Relaxed crystal structures

Sr2SiP4 (I-42d), relaxed in r2SCAN:
{"group": "I-42d", "cell": {"a": 9.754, "c": 7.041}, "sites": [["Sr", "8d", 0.3751, 0.25, 0.125], ["Si", "4a", 0, 0, 0], ["P", "16e", 0.0644, 0.1557, 0.2119]]}

Sr2SiP4 (I-42d), relaxed in PBEsol:
{"group": "I-42d", "cell": {"a": 9.615, "c": 7.012}, "sites": [["Sr", "8d", 0.3772, 0.25, 0.125], ["Si", "4a", 0, 0, 0], ["P", "16e", 0.0675, 0.1553, 0.2141]]}

SrCu2P4 (Fddd), relaxed in r2SCAN:
{"group": "Fddd", "origin": 1, "cell": {"a": 5.341, "b": 9.871, "c": 19.218}, "sites": [["Sr", "8a", 0, 0, 0], ["Cu", "16g", 0, 0, 0.3765], ["P", "32h", 0.0703, 0.1871, 0.4471]]}
